Relaxed point defects in Cs2K2TeO5 (P42/mnm)

Each is one defect in a periodic cell, named by the atoms that it adds and removes. Nearby atoms may have rearranged, and its site needn't be the most stable one. Unless it was free, the lattice is the bulk crystal's, which may come from another functional.

One interstitial Fe atom (Cs16FeK16O40Te8, net moment 4 μB), relaxed in r2SCAN with the lattice free:
81
Lattice="-9.2754 9.1099 -0.0125 0.1251 9.2223 9.5265 0.0494 0.075 -19.1269" pbc="T T T"
O -6.197 6.239 -17.226
K -8.077 8.07 -16.454
K -1.087 1.251 -16.421
O 0.069 2.58 -14.391
Cs -6.033 6.107 -14.425
O -2.972 6.197 -14.396
O -6.775 9.198 -14.397
Te -7.441 10.978 -14.383
O -1.548 7.621 -12.452
O -7.594 10.846 -12.471
K -1.168 1.26 -12.313
K -8.126 8.092 -12.307
Cs -4.735 9.025 -12.19
Cs 0.069 4.69 -12.028
K -3.397 5.799 -11.635
K -5.777 12.655 -11.577
O -3.024 3.049 -11.487
O -6.212 6.291 -11.521
O -1.559 1.614 -9.56
Te -2.881 2.916 -9.557
O -2.097 4.644 -9.562
Te -6.32 6.367 -9.58
O -4.569 7.071 -9.565
O -7.685 7.647 -9.585
Cs -1.274 7.66 -9.587
Cs -7.924 10.635 -9.592
O -5.204 10.978 -9.625
O -7.101 13.921 -9.617
Te -3.336 10.869 -9.44
O -3.269 11.817 -7.81
O -3.007 3.056 -7.621
O -6.251 6.262 -7.639
K -5.882 12.623 -7.584
K -3.425 5.806 -7.517
Cs 0.02 4.664 -7.16
Cs -4.772 8.98 -6.871
O -1.602 7.645 -6.749
O -7.691 10.801 -6.696
O 0.107 6.919 -4.86
Cs -3.078 12.332 -4.874
O -2.998 6.215 -4.789
Te -1.678 7.562 -4.826
O -6.853 9.157 -4.773
O -2.395 9.322 -4.831
Te -7.542 10.929 -4.785
O -6.223 12.271 -4.83
O -0.045 2.497 -4.745
Cs -3.127 3.102 -4.721
O -1.55 7.685 -2.914
O -7.592 10.842 -2.871
K -1.111 1.116 -2.684
K -8.106 7.985 -2.717
Cs -8.792 13.983 -2.649
Cs -4.546 9.15 -2.372
K -5.636 12.627 -2.117
K -3.286 5.759 -1.984
O -6.244 6.164 -1.938
Fe -1.485 3.405 -0.364
O -1.387 5.139 -0.142
O -6.794 13.803 -0.063
Te -6.389 6.3 -0.017
O -4.612 6.983 -0.018
O -7.652 7.678 -0.021
Cs -1.3 7.882 -0.039
Cs -7.538 10.674 -0.026
O -4.466 11.323 -0.022
O -1.174 1.644 0.051
K -3.263 5.59 1.837
K -5.636 12.625 2.047
Cs -4.559 9.086 2.336
Cs -8.945 13.869 2.348
K -1.089 10.401 2.693
K -8.043 17.248 2.662
O -1.601 7.59 2.833
O -7.551 10.833 2.828
Te -1.701 7.463 4.749
O 0.081 6.808 4.752
O -2.41 9.231 4.776
O -6.12 12.195 4.797
Cs -6.015 15.23 4.771
O -3.09 12.093 8.26
